Relaxed structures from a DFT study of CH3CH2CH2CH3 adsorbed on Al-terminated Al3Ti(110)

They can include metastable forms and reference structures, such as a clean host or a free molecule. Learned potentials proposed many of the starting structures, and made any amorphous part.

A slab (Al66C4H10Ti18), relaxed in rev-vdW-DF2 with the first 48 atoms held:
98
Lattice="10.842 0 0 -2.7105 12.9145 0 0 0 25" pbc="T T F"
Al 1.355 2.152 6
Al 4.066 2.152 6
Al 6.776 2.152 6
Al 9.487 2.152 6
Al -1.355 6.457 6
Al 1.355 6.457 6
Al 4.066 6.457 6
Al 6.776 6.457 6
Al -1.355 10.762 6
Al 1.355 10.762 6
Al 4.066 10.762 6
Al 6.776 10.762 6
Al 0 0 7.355
Ti 2.711 0 7.355
Al 5.421 0 7.355
Ti 8.132 0 7.355
Ti 0 4.305 7.355
Al 2.71 4.305 7.355
Ti 5.421 4.305 7.355
Al 8.132 4.305 7.355
Al 0 8.61 7.355
Ti 2.711 8.61 7.355
Al 5.421 8.61 7.355
Ti 8.131 8.61 7.355
Al 1.355 2.152 8.71
Al 4.066 2.152 8.71
Al 6.776 2.152 8.71
Al 9.487 2.152 8.71
Al -1.355 6.457 8.71
Al 1.355 6.457 8.71
Al 4.066 6.457 8.71
Al 6.776 6.457 8.71
Al -1.355 10.762 8.71
Al 1.355 10.762 8.71
Al 4.066 10.762 8.71
Al 6.776 10.762 8.71
Ti 0 0 10.066
Al 2.711 0 10.066
Ti 5.421 0 10.066
Al 8.132 0 10.066
Al 0 4.305 10.066
Ti 2.71 4.305 10.066
Al 5.421 4.305 10.066
Ti 8.132 4.305 10.066
Ti 0 8.61 10.066
Al 2.711 8.61 10.066
Ti 5.421 8.61 10.066
Al 8.131 8.61 10.066
Al 1.355 2.152 11.408
Al 4.066 2.153 11.409
Al 6.776 2.153 11.409
Al 9.486 2.153 11.408
Al -1.356 6.457 11.409
Al 1.355 6.457 11.407
Al 4.066 6.457 11.405
Al 6.776 6.457 11.408
Al -1.356 10.763 11.41
Al 1.354 10.763 11.405
Al 4.066 10.763 11.405
Al 6.776 10.763 11.409
Ti 2.71 0.001 12.782
Ti 8.131 0.001 12.783
Ti -0.001 4.304 12.783
Ti 5.42 4.306 12.783
Ti 2.709 8.61 12.778
Ti 8.131 8.61 12.783
Al -0.001 -0.001 12.962
Al 5.42 0.003 12.965
Al 2.709 4.304 12.964
Al 8.131 4.306 12.963
Al 0 8.61 12.964
Al 5.42 8.61 12.968
Al 1.354 2.152 14.061
Al 4.065 2.153 14.064
Al 6.775 2.154 14.062
Al 9.486 2.152 14.062
Al -1.356 6.459 14.064
Al 1.354 6.458 14.059
Al 4.064 6.458 14.056
Al 6.775 6.458 14.063
Al -1.357 10.761 14.065
Al 1.353 10.763 14.055
Al 4.064 10.763 14.058
Al 6.775 10.764 14.063
H 5.852 8.586 16.647
H 3.625 9.849 16.708
H 1.438 8.608 16.791
H 3.666 7.337 16.867
H 6.054 7.128 17.646
C 5.555 8.108 17.596
C 3.316 9.321 17.633
H 1.303 10.177 17.618
C 4.038 7.977 17.692
C 1.796 9.193 17.655
H 5.953 8.727 18.416
H 3.657 9.957 18.469
H 3.761 7.455 18.625
H 1.453 8.683 18.569

A slab (Al66C4H10Ti18), relaxed in rev-vdW-DF2 with the first 48 atoms held:
98
Lattice="10.842 0 0 -2.7105 12.9145 0 0 0 25" pbc="T T F"
Al 1.355 2.152 6
Al 4.066 2.152 6
Al 6.776 2.152 6
Al 9.487 2.152 6
Al -1.355 6.457 6
Al 1.355 6.457 6
Al 4.066 6.457 6
Al 6.776 6.457 6
Al -1.355 10.762 6
Al 1.355 10.762 6
Al 4.066 10.762 6
Al 6.776 10.762 6
Al 0 0 7.355
Ti 2.711 0 7.355
Al 5.421 0 7.355
Ti 8.132 0 7.355
Ti 0 4.305 7.355
Al 2.71 4.305 7.355
Ti 5.421 4.305 7.355
Al 8.132 4.305 7.355
Al 0 8.61 7.355
Ti 2.711 8.61 7.355
Al 5.421 8.61 7.355
Ti 8.131 8.61 7.355
Al 1.355 2.152 8.71
Al 4.066 2.152 8.71
Al 6.776 2.152 8.71
Al 9.487 2.152 8.71
Al -1.355 6.457 8.71
Al 1.355 6.457 8.71
Al 4.066 6.457 8.71
Al 6.776 6.457 8.71
Al -1.355 10.762 8.71
Al 1.355 10.762 8.71
Al 4.066 10.762 8.71
Al 6.776 10.762 8.71
Ti 0 0 10.066
Al 2.711 0 10.066
Ti 5.421 0 10.066
Al 8.132 0 10.066
Al 0 4.305 10.066
Ti 2.71 4.305 10.066
Al 5.421 4.305 10.066
Ti 8.132 4.305 10.066
Ti 0 8.61 10.066
Al 2.711 8.61 10.066
Ti 5.421 8.61 10.066
Al 8.131 8.61 10.066
Al 1.356 2.152 11.409
Al 4.066 2.153 11.41
Al 6.776 2.153 11.406
Al 9.487 2.153 11.408
Al -1.355 6.457 11.408
Al 1.355 6.457 11.409
Al 4.066 6.457 11.408
Al 6.776 6.457 11.409
Al -1.355 10.762 11.409
Al 1.355 10.762 11.404
Al 4.066 10.762 11.406
Al 6.776 10.762 11.407
Ti 2.711 0 12.782
Ti 8.131 0 12.778
Ti 0 4.305 12.783
Ti 5.421 4.305 12.783
Ti 2.71 8.61 12.782
Ti 8.131 8.61 12.783
Al -0.001 0 12.964
Al 5.422 0.001 12.966
Al 2.711 4.304 12.963
Al 8.132 4.307 12.962
Al 0 8.609 12.964
Al 5.421 8.608 12.963
Al 1.356 2.151 14.064
Al 4.066 2.152 14.064
Al 6.776 2.155 14.058
Al 9.487 2.154 14.06
Al -1.355 6.457 14.062
Al 1.355 6.457 14.063
Al 4.065 6.457 14.062
Al 6.776 6.457 14.063
Al -1.355 10.763 14.063
Al 1.355 10.762 14.054
Al 4.066 10.76 14.057
Al 6.776 10.762 14.06
H 5.774 0.127 16.351
H 8.368 0.069 16.605
H 1.617 11.072 17.071
H 4.202 10.984 17.159
H 0.792 12.629 17.304
C 2.975 12.742 17.413
C 1.648 12.021 17.634
C 5.513 12.641 17.643
C 4.19 11.895 17.791
H 6.372 12.006 17.908
H 5.701 0.767 17.995
H 8.249 0.616 18.293
H 1.501 11.773 18.697
H 4.075 11.534 18.829

A slab (Al66C4H10Ti18), relaxed in rev-vdW-DF2 with the first 48 atoms held:
98
Lattice="10.842 0 0 -2.7105 12.9145 0 0 0 25" pbc="T T F"
Al 1.355 2.152 6
Al 4.066 2.152 6
Al 6.776 2.152 6
Al 9.487 2.152 6
Al -1.355 6.457 6
Al 1.355 6.457 6
Al 4.066 6.457 6
Al 6.776 6.457 6
Al -1.355 10.762 6
Al 1.355 10.762 6
Al 4.066 10.762 6
Al 6.776 10.762 6
Al 0 0 7.355
Ti 2.711 0 7.355
Al 5.421 0 7.355
Ti 8.132 0 7.355
Ti 0 4.305 7.355
Al 2.71 4.305 7.355
Ti 5.421 4.305 7.355
Al 8.132 4.305 7.355
Al 0 8.61 7.355
Ti 2.711 8.61 7.355
Al 5.421 8.61 7.355
Ti 8.131 8.61 7.355
Al 1.355 2.152 8.71
Al 4.066 2.152 8.71
Al 6.776 2.152 8.71
Al 9.487 2.152 8.71
Al -1.355 6.457 8.71
Al 1.355 6.457 8.71
Al 4.066 6.457 8.71
Al 6.776 6.457 8.71
Al -1.355 10.762 8.71
Al 1.355 10.762 8.71
Al 4.066 10.762 8.71
Al 6.776 10.762 8.71
Ti 0 0 10.066
Al 2.711 0 10.066
Ti 5.421 0 10.066
Al 8.132 0 10.066
Al 0 4.305 10.066
Ti 2.71 4.305 10.066
Al 5.421 4.305 10.066
Ti 8.132 4.305 10.066
Ti 0 8.61 10.066
Al 2.711 8.61 10.066
Ti 5.421 8.61 10.066
Al 8.131 8.61 10.066
Al 1.355 2.152 11.408
Al 4.066 2.152 11.409
Al 6.776 2.152 11.408
Al 9.487 2.152 11.409
Al -1.355 6.457 11.401
Al 1.356 6.457 11.4
Al 4.066 6.457 11.408
Al 6.776 6.457 11.409
Al -1.355 10.763 11.409
Al 1.355 10.763 11.409
Al 4.066 10.762 11.409
Al 6.776 10.762 11.409
Ti 2.711 0 12.783
Ti 8.132 0 12.783
Ti 0 4.306 12.779
Ti 5.421 4.305 12.783
Ti 2.711 8.609 12.78
Ti 8.132 8.609 12.781
Al 0 -0.001 12.964
Al 5.421 0 12.963
Al 2.71 4.304 12.966
Al 8.131 4.303 12.965
Al 0 8.612 12.967
Al 5.421 8.61 12.961
Al -1.356 6.457 14.049
Al 1.357 6.457 14.048
Al 1.355 2.152 14.061
Al 4.066 2.152 14.064
Al 6.776 2.151 14.062
Al 9.488 2.152 14.062
Al 4.067 6.459 14.06
Al 6.776 6.459 14.062
Al -1.355 10.762 14.064
Al 1.356 10.763 14.063
Al 4.065 10.76 14.063
Al 6.777 10.761 14.062
H 0.095 8.616 16.555
H 1.346 6.401 16.723
H 0.082 4.221 16.842
H -1.179 6.444 16.816
C -0.422 8.357 17.495
H -1.405 8.853 17.48
C 0.787 6.118 17.641
C -0.555 6.844 17.643
H 1.638 4.105 17.695
C 0.655 4.6 17.704
H 0.162 8.787 18.324
H 1.405 6.486 18.479
H 0.128 4.286 18.619
H -1.104 6.597 18.569

A slab (Al66C4H10Ti18), relaxed in rev-vdW-DF2 with the first 48 atoms held:
98
Lattice="10.842 0 0 -2.7105 12.9145 0 0 0 25" pbc="T T F"
Al 1.355 2.152 6
Al 4.066 2.152 6
Al 6.776 2.152 6
Al 9.487 2.152 6
Al -1.355 6.457 6
Al 1.355 6.457 6
Al 4.066 6.457 6
Al 6.776 6.457 6
Al -1.355 10.762 6
Al 1.355 10.762 6
Al 4.066 10.762 6
Al 6.776 10.762 6
Al 0 0 7.355
Ti 2.711 0 7.355
Al 5.421 0 7.355
Ti 8.132 0 7.355
Ti 0 4.305 7.355
Al 2.71 4.305 7.355
Ti 5.421 4.305 7.355
Al 8.132 4.305 7.355
Al 0 8.61 7.355
Ti 2.711 8.61 7.355
Al 5.421 8.61 7.355
Ti 8.131 8.61 7.355
Al 1.355 2.152 8.71
Al 4.066 2.152 8.71
Al 6.776 2.152 8.71
Al 9.487 2.152 8.71
Al -1.355 6.457 8.71
Al 1.355 6.457 8.71
Al 4.066 6.457 8.71
Al 6.776 6.457 8.71
Al -1.355 10.762 8.71
Al 1.355 10.762 8.71
Al 4.066 10.762 8.71
Al 6.776 10.762 8.71
Ti 0 0 10.066
Al 2.711 0 10.066
Ti 5.421 0 10.066
Al 8.132 0 10.066
Al 0 4.305 10.066
Ti 2.71 4.305 10.066
Al 5.421 4.305 10.066
Ti 8.132 4.305 10.066
Ti 0 8.61 10.066
Al 2.711 8.61 10.066
Ti 5.421 8.61 10.066
Al 8.131 8.61 10.066
Al 1.355 2.153 11.403
Al 4.066 2.153 11.403
Al 6.777 2.152 11.409
Al 9.486 2.153 11.408
Al -1.355 6.457 11.408
Al 1.355 6.457 11.409
Al 4.066 6.458 11.408
Al 6.776 6.457 11.408
Al -1.355 10.762 11.407
Al 1.355 10.762 11.408
Al 4.066 10.762 11.41
Al 6.776 10.762 11.409
Ti 2.71 0.001 12.779
Ti 8.132 0 12.783
Ti 0 4.305 12.782
Ti 5.421 4.305 12.782
Ti 2.711 8.61 12.783
Ti 8.132 8.609 12.783
Al 0.001 0.001 12.965
Al 5.42 0 12.966
Al 2.711 4.308 12.964
Al 8.132 4.305 12.962
Al 0 8.608 12.963
Al 5.421 8.611 12.963
Al 1.355 2.156 14.052
Al 4.066 2.154 14.052
Al 6.777 2.153 14.062
Al 9.487 2.153 14.061
Al -1.355 6.456 14.061
Al 1.355 6.457 14.064
Al 4.066 6.458 14.062
Al 6.776 6.457 14.062
Al -1.356 10.76 14.059
Al 1.355 10.761 14.06
Al 4.066 10.763 14.065
Al 6.777 10.763 14.063
H 0.012 0.016 16.479
H -0.124 12.781 16.494
H 4.013 1.903 17.007
H 1.449 2.044 16.967
C 2.612 0.308 17.507
H 4.799 0.395 17.53
C 0.069 0.458 17.489
H 10.042 1.123 17.609
C 3.931 1.05 17.705
C 1.387 1.202 17.686
H -0.16 12.374 18.212
H 8.097 12.551 18.215
H 4.014 1.458 18.724
H 1.412 1.668 18.688

A slab (Al66C4H10Ti18), relaxed in rev-vdW-DF2 with the first 48 atoms held:
98
Lattice="10.842 0 0 -2.7105 12.9145 0 0 0 25" pbc="T T F"
Al 1.355 2.152 6
Al 4.066 2.152 6
Al 6.776 2.152 6
Al 9.487 2.152 6
Al -1.355 6.457 6
Al 1.355 6.457 6
Al 4.066 6.457 6
Al 6.776 6.457 6
Al -1.355 10.762 6
Al 1.355 10.762 6
Al 4.066 10.762 6
Al 6.776 10.762 6
Al 0 0 7.355
Ti 2.711 0 7.355
Al 5.421 0 7.355
Ti 8.132 0 7.355
Ti 0 4.305 7.355
Al 2.71 4.305 7.355
Ti 5.421 4.305 7.355
Al 8.132 4.305 7.355
Al 0 8.61 7.355
Ti 2.711 8.61 7.355
Al 5.421 8.61 7.355
Ti 8.131 8.61 7.355
Al 1.355 2.152 8.71
Al 4.066 2.152 8.71
Al 6.776 2.152 8.71
Al 9.487 2.152 8.71
Al -1.355 6.457 8.71
Al 1.355 6.457 8.71
Al 4.066 6.457 8.71
Al 6.776 6.457 8.71
Al -1.355 10.762 8.71
Al 1.355 10.762 8.71
Al 4.066 10.762 8.71
Al 6.776 10.762 8.71
Ti 0 0 10.066
Al 2.711 0 10.066
Ti 5.421 0 10.066
Al 8.132 0 10.066
Al 0 4.305 10.066
Ti 2.71 4.305 10.066
Al 5.421 4.305 10.066
Ti 8.132 4.305 10.066
Ti 0 8.61 10.066
Al 2.711 8.61 10.066
Ti 5.421 8.61 10.066
Al 8.131 8.61 10.066
Al 1.355 2.152 11.41
Al 4.066 2.152 11.406
Al 6.776 2.152 11.405
Al 9.487 2.152 11.407
Al -1.355 6.458 11.409
Al 1.355 6.457 11.41
Al 4.066 6.458 11.406
Al 6.777 6.458 11.405
Al -1.355 10.762 11.408
Al 1.355 10.762 11.408
Al 4.066 10.762 11.409
Al 6.776 10.763 11.408
Ti 2.71 0 12.783
Ti 8.131 0.001 12.782
Ti 0 4.305 12.782
Ti 5.421 4.305 12.777
Ti 2.71 8.61 12.783
Ti 8.131 8.611 12.782
Al 0 0 12.963
Al 2.711 4.305 12.964
Al 8.131 4.305 12.966
Al 0 8.609 12.963
Al 5.42 8.613 12.964
Al 2.71 12.913 12.964
Al 1.355 2.154 14.064
Al 4.066 2.153 14.057
Al 6.775 2.152 14.056
Al 9.486 2.152 14.06
Al -1.356 6.457 14.063
Al 1.355 6.456 14.065
Al 4.065 6.458 14.057
Al 6.776 6.46 14.056
Al -1.355 10.762 14.062
Al 1.355 10.762 14.062
Al 4.066 10.763 14.064
Al 6.776 10.764 14.062
H 8.554 4.139 16.586
H 6.164 5.056 16.576
H 4.168 3.551 16.889
H 6.566 2.612 16.951
H 3.853 5.175 17.535
C 8.341 3.689 17.571
C 5.96 4.591 17.56
H 8.968 2.79 17.669
C 6.856 3.364 17.713
C 4.472 4.274 17.665
H 8.665 4.409 18.339
H 6.241 5.344 18.318
H 4.225 3.833 18.644
H 6.664 2.885 18.69
